Relaxed structures from a DFT study of the etch step HF(g) → F (on 1 Zr) + H (on 1 O) (HF splitting its H-F bond, starting over Zr and O) on bare monoclinic ZrO2(-111)

They can include metastable forms and reference structures, such as a clean host or a free molecule. Learned potentials proposed many of the starting structures, and made any amorphous part.

A slab (FHO72Zr36), relaxed in r2SCAN+rVV10 with the first 36 atoms held:
110
Lattice="11.9703 0 0 -4.9808 11.1149 0 0 0 25" pbc="T T F"
O 8.003 3.232 6
O 2.352 6.937 6
O -3.298 10.642 6
O 10.682 0.442 6.446
O 5.031 4.147 6.446
O -0.619 7.852 6.446
O 4.436 0.532 6.537
O -1.214 4.237 6.537
O 5.106 7.942 6.537
O 8.232 0.659 6.927
Zr 9.528 2.347 6.899
O 2.582 4.364 6.927
Zr 3.877 6.052 6.899
O -3.069 8.069 6.927
Zr -1.773 9.757 6.899
O 1.8 2.027 7.142
O 8.12 5.732 7.142
O 2.47 9.437 7.142
Zr 3.832 2.599 7.155
Zr -1.819 6.304 7.155
Zr 4.501 10.009 7.155
Zr 6.307 0.128 7.431
Zr 0.589 0.353 7.428
Zr 0.657 3.833 7.431
Zr 6.909 4.058 7.428
Zr 6.976 7.538 7.431
Zr 1.258 7.763 7.428
O 5.876 2.143 7.948
O 0.226 5.848 7.948
O 6.546 9.553 7.948
O -0.562 2.257 8.149
O 5.758 5.962 8.149
O 0.108 9.667 8.149
O 8.593 3.098 8.498
O 2.943 6.803 8.498
O -2.708 10.508 8.498
O 3.782 2.965 9.137
O -1.872 6.672 9.136
O 4.447 10.375 9.138
O 6.697 0.222 9.512
O 1.045 3.921 9.509
O 7.365 7.625 9.508
O 0.241 0.303 9.741
O 6.564 4.008 9.741
O 0.909 7.721 9.74
Zr -0.108 5.776 10.046
Zr 6.21 9.478 10.048
Zr 5.545 2.069 10.051
O 4.245 0.473 10.173
O -1.402 4.179 10.185
O 4.915 7.885 10.18
Zr -0.277 2.294 10.285
Zr 6.044 5.999 10.288
Zr 0.388 9.717 10.304
Zr 8.619 3.609 10.522
Zr 2.967 7.319 10.512
Zr -2.68 11.019 10.52
O 9.741 1.725 10.609
O 4.098 5.427 10.617
O -1.554 9.132 10.626
Zr 2.803 3.834 10.749
Zr 8.451 0.134 10.755
Zr -2.851 7.537 10.754
O 1.785 1.893 11.064
O 8.106 5.601 11.068
O 2.444 9.31 11.066
O 7.293 1.976 11.311
O 1.65 5.692 11.283
O -4.007 9.383 11.295
O 4.566 2.918 11.675
O -1.096 6.627 11.665
O 5.229 10.344 11.67
O -0.243 2.829 12.296
O 6.093 6.567 12.291
O 0.425 10.31 12.322
O 3.272 7.349 12.648
O 8.925 3.644 12.661
O -2.399 11.037 12.656
O 2.461 3.781 12.839
O 8.125 0.068 12.861
O -3.167 7.474 12.865
Zr 1.448 1.846 13.348
Zr 2.128 9.257 13.341
Zr 7.703 2.07 13.391
Zr 7.769 5.556 13.358
Zr 2.037 5.779 13.36
Zr -3.616 9.483 13.371
O 6.534 3.896 13.517
O 0.221 0.177 13.63
Zr 4.515 3.346 13.645
Zr -1.128 7.002 13.644
O 0.885 7.584 13.57
Zr 5.188 10.719 13.652
Zr -1.169 3.558 13.908
O 0.124 5.257 13.909
Zr 5.149 7.272 13.898
O 6.445 8.959 13.912
Zr -0.536 10.902 13.995
O 5.849 1.616 14.201
O 3.337 1.764 14.243
O 9.566 1.675 14.275
O 3.916 5.366 14.257
O -1.725 9.091 14.285
O 3.997 9.164 14.343
O -2.33 5.457 14.355
O 0.359 2.665 14.788
O 6.657 6.349 14.79
O 1.047 10 14.777
H 5.415 1.23 15.605
F 4.807 0.741 16.216

A slab (FHO72Zr36), relaxed in r2SCAN+rVV10 with the first 36 atoms held:
110
Lattice="11.9703 0 0 -4.9808 11.1149 0 0 0 25" pbc="T T F"
O 8.003 3.232 6
O 2.352 6.937 6
O -3.298 10.642 6
O 10.682 0.442 6.446
O 5.031 4.147 6.446
O -0.619 7.852 6.446
O 4.436 0.532 6.537
O -1.214 4.237 6.537
O 5.106 7.942 6.537
O 8.232 0.659 6.927
Zr 9.528 2.347 6.899
O 2.582 4.364 6.927
Zr 3.877 6.052 6.899
O -3.069 8.069 6.927
Zr -1.773 9.757 6.899
O 1.8 2.027 7.142
O 8.12 5.732 7.142
O 2.47 9.437 7.142
Zr 3.832 2.599 7.155
Zr -1.819 6.304 7.155
Zr 4.501 10.009 7.155
Zr 6.307 0.128 7.431
Zr 0.589 0.353 7.428
Zr 0.657 3.833 7.431
Zr 6.909 4.058 7.428
Zr 6.976 7.538 7.431
Zr 1.258 7.763 7.428
O 5.876 2.143 7.948
O 0.226 5.848 7.948
O 6.546 9.553 7.948
O -0.562 2.257 8.149
O 5.758 5.962 8.149
O 0.108 9.667 8.149
O 8.593 3.098 8.498
O 2.943 6.803 8.498
O -2.708 10.508 8.498
O 3.767 2.927 9.138
O -1.878 6.653 9.137
O 4.446 10.359 9.138
O 6.688 0.213 9.522
O 1.042 3.917 9.51
O 7.363 7.625 9.513
O 0.242 0.299 9.737
O 6.559 4.003 9.731
O 0.912 7.722 9.743
Zr 5.544 2.069 10.05
Zr -0.11 5.778 10.047
Zr 6.213 9.478 10.05
O -1.397 4.178 10.213
O 4.928 7.878 10.211
O 4.261 0.466 10.274
Zr -0.273 2.289 10.287
Zr 6.044 5.99 10.288
Zr 0.383 9.711 10.357
Zr 8.618 3.606 10.517
Zr 2.969 7.298 10.488
Zr -2.684 11.008 10.527
O 9.742 1.72 10.591
O 4.081 5.426 10.573
O -1.576 9.133 10.593
Zr 8.458 0.138 10.748
Zr 2.795 3.833 10.751
Zr -2.854 7.533 10.755
O 1.779 1.881 11.076
O 8.096 5.584 11.061
O 2.472 9.293 11.063
O 7.299 1.978 11.296
O 1.645 5.695 11.287
O -4 9.396 11.305
O 4.577 2.98 11.651
O -1.076 6.669 11.659
O 5.238 10.353 11.665
O -0.27 2.783 12.307
O 6.044 6.453 12.317
O 0.418 10.072 12.408
O 3.241 7.352 12.635
O 8.889 3.625 12.661
O -2.388 11.049 12.716
O 8.111 0.028 12.84
O 2.449 3.774 12.829
O -3.225 7.425 12.833
Zr 2.166 9.165 13.256
Zr 1.406 1.842 13.374
Zr 7.666 2.038 13.38
Zr 7.754 5.521 13.377
Zr 2.022 5.764 13.376
Zr -3.612 9.443 13.385
Zr 4.506 3.321 13.631
Zr -1.146 7 13.644
Zr 5.182 10.7 13.65
O 0.216 0.15 13.654
O 6.549 3.844 13.704
O 5.727 1.502 13.846
O 0.104 5.217 13.844
O 0.927 7.565 13.769
Zr -1.203 3.548 13.905
Zr 5.145 7.237 13.92
O 6.431 8.927 13.883
Zr -0.633 11.032 14.061
O -1.739 8.963 14.197
O 9.536 1.636 14.269
O 3.281 1.84 14.301
O 3.895 5.376 14.266
O 3.984 9.133 14.345
O -2.343 5.448 14.357
O 0.312 2.66 14.805
O 6.664 6.36 14.81
O 1.214 10.126 14.864
H 1.149 9.871 15.787
F -1.037 10.918 15.956

A slab (FHO72Zr36), relaxed in r2SCAN+rVV10 with the first 36 atoms held:
110
Lattice="11.9703 0 0 -4.9808 11.1149 0 0 0 25" pbc="T T F"
O 8.003 3.232 6
O 2.352 6.937 6
O -3.298 10.642 6
O 10.682 0.442 6.446
O 5.031 4.147 6.446
O -0.619 7.852 6.446
O 4.436 0.532 6.537
O -1.214 4.237 6.537
O 5.106 7.942 6.537
O 8.232 0.659 6.927
Zr 9.528 2.347 6.899
O 2.582 4.364 6.927
Zr 3.877 6.052 6.899
O -3.069 8.069 6.927
Zr -1.773 9.757 6.899
O 1.8 2.027 7.142
O 8.12 5.732 7.142
O 2.47 9.437 7.142
Zr 3.832 2.599 7.155
Zr -1.819 6.304 7.155
Zr 4.501 10.009 7.155
Zr 6.307 0.128 7.431
Zr 0.589 0.353 7.428
Zr 0.657 3.833 7.431
Zr 6.909 4.058 7.428
Zr 6.976 7.538 7.431
Zr 1.258 7.763 7.428
O 5.876 2.143 7.948
O 0.226 5.848 7.948
O 6.546 9.553 7.948
O -0.562 2.257 8.149
O 5.758 5.962 8.149
O 0.108 9.667 8.149
O 8.593 3.098 8.498
O 2.943 6.803 8.498
O -2.708 10.508 8.498
O 3.767 2.972 9.144
O -1.876 6.653 9.141
O 4.452 10.373 9.136
O 6.689 0.218 9.511
O 1.054 3.919 9.519
O 7.365 7.619 9.511
O 0.249 0.309 9.745
O 6.569 4.02 9.733
O 0.904 7.704 9.741
Zr 6.213 9.479 10.049
Zr 5.511 2.092 10.083
Zr -0.096 5.76 10.053
O 4.241 0.467 10.192
O -1.398 4.176 10.193
O 4.917 7.89 10.196
Zr -0.26 2.303 10.292
Zr 6.03 6 10.291
Zr 0.394 9.71 10.279
Zr 8.626 3.59 10.491
Zr 2.955 7.317 10.499
Zr -2.683 11.019 10.523
O 9.752 1.722 10.605
O 4.091 5.45 10.616
O -1.565 9.127 10.598
Zr 8.444 0.129 10.744
Zr -2.84 7.546 10.747
Zr 2.849 3.812 10.826
O 2.44 9.314 11.041
O 1.784 1.896 11.104
O 8.098 5.586 11.081
O 7.314 1.985 11.282
O 1.652 5.672 11.319
O -4.012 9.376 11.298
O 4.56 2.941 11.679
O -1.097 6.631 11.677
O 5.23 10.339 11.675
O -0.238 2.836 12.312
O 6.086 6.536 12.328
O 0.403 10.216 12.297
O 8.923 3.661 12.64
O 3.242 7.401 12.62
O -2.411 11.022 12.646
O 8.105 0.057 12.842
O -3.204 7.445 12.859
O 2.503 3.772 12.969
Zr 7.821 5.476 13.251
Zr 1.448 1.831 13.384
Zr 7.664 2.069 13.355
Zr 2.011 5.8 13.392
Zr 2.071 9.283 13.355
Zr -3.634 9.458 13.379
O 0.21 0.156 13.641
O 6.566 3.897 13.563
O 0.869 7.595 13.619
Zr 5.177 10.725 13.648
Zr -1.153 7.011 13.657
O 5.762 1.52 13.841
Zr 5.011 7.31 13.828
Zr 4.516 3.291 13.907
Zr -1.17 3.545 13.92
O 0.095 5.259 13.949
O 6.432 8.909 13.94
Zr -0.54 10.966 13.904
O 9.553 1.66 14.243
O 3.856 5.584 14.303
O -1.76 9.053 14.268
O 3.965 9.173 14.333
O 3.284 1.654 14.369
O -2.378 5.449 14.354
O 0.33 2.64 14.811
O 0.995 10.076 14.796
O 6.586 6.276 14.906
H 6.263 5.541 15.448
F 4.986 3.56 15.776
